Relaxed surfaces of Ta3B2C2 (P63/mmc)

Miller indices refer to the conventional cell with roughly a = 3.1 Å, c = 17.0 Å. A slab's termination, or an adsorbate's site, needn't be the most stable one. Unless it was free, the lattice is the bulk crystal's, which may come from another functional.

A (10-12) slab (16 B, 16 C and 24 Ta atoms), relaxed in r2SCAN:
56
Lattice="3.1116 0 0 0 17.9318 0 0 0 27.6035" pbc="T T F"
Ta 1.556 5.212 7.711
B 0 3.444 7.901
B 1.556 3.01 8.412
C 0 6.342 8.645
Ta 0 1.417 9.22
C 1.556 17.801 9.463
Ta 1.556 7.168 9.968
Ta 0 4.479 10.082
Ta 0 16.372 10.069
C 1.556 14.821 10.35
B 1.556 2.701 10.513
Ta 0 13.383 10.952
C 0 8.25 11.07
B 1.556 11.569 11.201
B 0 2.446 11.332
C 1.556 5.551 11.291
Ta 1.556 0.643 11.673
B 0 11.129 11.832
C 0 17 12.026
Ta 1.556 9.315 12.253
Ta 0 6.533 12.53
Ta 1.556 15.526 12.6
Ta 1.556 3.719 12.72
C 0 13.986 12.925
B 0 1.903 13.073
Ta 1.556 12.474 13.449
C 1.556 7.508 13.7
B 0 10.619 13.676
B 1.556 1.643 13.927
C 0 4.755 13.903
Ta 0 17.72 14.154
B 1.556 10.359 14.531
C 1.556 16.209 14.678
Ta 0 8.544 14.883
Ta 0 14.668 15.004
Ta 1.556 5.73 15.073
Ta 0 2.947 15.35
C 1.556 13.195 15.578
B 1.556 1.134 15.772
Ta 0 11.619 15.931
C 0 6.711 16.312
B 1.556 9.817 16.271
B 0 0.693 16.402
C 1.556 4.013 16.533
Ta 1.556 16.811 16.652
B 0 9.561 17.091
C 0 15.373 17.253
Ta 1.556 7.783 17.521
Ta 1.556 13.823 17.535
Ta 0 5.095 17.636
C 0 12.393 18.141
Ta 1.556 10.845 18.384
C 1.556 5.92 18.959
B 0 9.252 19.191
B 1.556 8.819 19.702
Ta 0 7.051 19.892

A (10-12) slab with C2Ta4 beyond the crystal's formula (16 B, 18 C and 28 Ta atoms), relaxed in r2SCAN:
62
Lattice="3.1116 0 0 0 17.9318 0 0 0 27.7507" pbc="T T F"
Ta 0 8.059 7.61
Ta 1.556 5.276 7.701
B 0 3.494 7.879
B 1.556 3.025 8.296
C 1.556 9.148 8.562
C 0 6.314 8.776
Ta 0 1.458 9.242
C 1.556 17.841 9.532
Ta 0 9.94 9.925
Ta 1.556 7.277 9.983
Ta 0 4.523 10.141
Ta 0 16.418 10.144
C 1.556 14.85 10.419
B 1.556 2.712 10.558
Ta 0 13.425 11.002
C 0 8.309 11.235
B 1.556 11.461 11.161
B 0 2.465 11.358
C 1.556 5.532 11.378
Ta 1.556 0.663 11.745
B 0 11.179 12.035
C 0 17.018 12.127
Ta 0 6.567 12.533
Ta 1.556 9.335 12.488
Ta 1.556 3.725 12.727
Ta 1.556 15.533 12.682
C 0 13.992 12.974
B 0 1.907 13.111
Ta 1.556 12.434 13.453
C 1.556 7.49 13.809
B 0 10.626 13.806
B 1.556 1.636 13.944
C 0 4.773 13.942
Ta 0 17.761 14.298
B 1.556 10.355 14.639
C 1.556 16.203 14.777
Ta 0 8.537 15.024
Ta 0 14.661 15.069
Ta 1.556 5.695 15.218
Ta 0 2.927 15.263
C 1.556 13.176 15.624
B 1.556 1.083 15.716
Ta 0 11.6 16.006
C 0 6.731 16.373
B 1.556 9.797 16.393
C 1.556 3.953 16.516
B 0 0.802 16.59
Ta 1.556 16.769 16.749
B 0 9.55 17.192
C 0 15.344 17.332
Ta 1.556 7.739 17.609
Ta 1.556 13.776 17.606
Ta 1.556 2.323 17.826
Ta 0 4.986 17.767
C 0 12.354 18.219
Ta 1.556 10.804 18.508
C 1.556 5.948 18.975
C 0 3.115 19.189
B 0 9.238 19.455
B 1.556 8.769 19.872
Ta 0 6.986 20.05
Ta 1.556 4.204 20.141

A (10-12) slab with Ta2 beyond the crystal's formula (16 B, 16 C and 26 Ta atoms), relaxed in r2SCAN:
58
Lattice="3.1116 0 0 0 17.9318 0 0 0 27.6035" pbc="T T F"
Ta 1.556 5.187 7.661
B 0 3.434 7.869
B 1.556 3.018 8.42
C 0 6.356 8.581
Ta 0 1.397 9.196
C 1.556 17.791 9.454
Ta 1.556 7.203 9.825
Ta 0 10.005 10.007
Ta 0 4.515 10.058
Ta 0 16.375 10.077
C 1.556 14.811 10.349
B 1.556 2.703 10.456
Ta 0 13.408 10.944
C 0 8.298 11.117
B 1.556 11.447 11.102
B 0 2.464 11.278
C 1.556 5.58 11.254
Ta 1.556 0.653 11.661
B 0 11.161 11.987
C 0 17.01 12.048
Ta 1.556 9.303 12.419
Ta 0 6.582 12.463
Ta 1.556 3.762 12.634
Ta 1.556 15.512 12.605
C 0 13.975 12.92
B 0 1.928 13.009
Ta 1.556 12.427 13.403
C 1.556 7.484 13.748
B 1.556 1.663 13.849
B 0 10.599 13.754
C 0 4.778 13.856
Ta 0 17.767 14.201
B 1.556 10.335 14.594
C 1.556 16.219 14.684
Ta 0 8.501 14.97
Ta 0 14.682 14.999
Ta 1.556 5.681 15.14
Ta 0 2.96 15.184
B 1.556 1.102 15.616
C 1.556 13.184 15.556
Ta 0 11.609 15.943
C 0 6.682 16.349
B 1.556 9.799 16.326
B 0 0.815 16.501
C 1.556 3.964 16.487
Ta 1.556 16.787 16.659
B 0 9.56 17.147
C 0 15.384 17.255
Ta 1.556 7.747 17.546
Ta 1.556 13.82 17.527
Ta 1.556 2.257 17.597
Ta 0 5.059 17.779
C 0 12.404 18.15
Ta 1.556 10.865 18.407
C 1.556 5.907 19.022
B 0 9.245 19.183
B 1.556 8.828 19.734
Ta 0 7.075 19.943
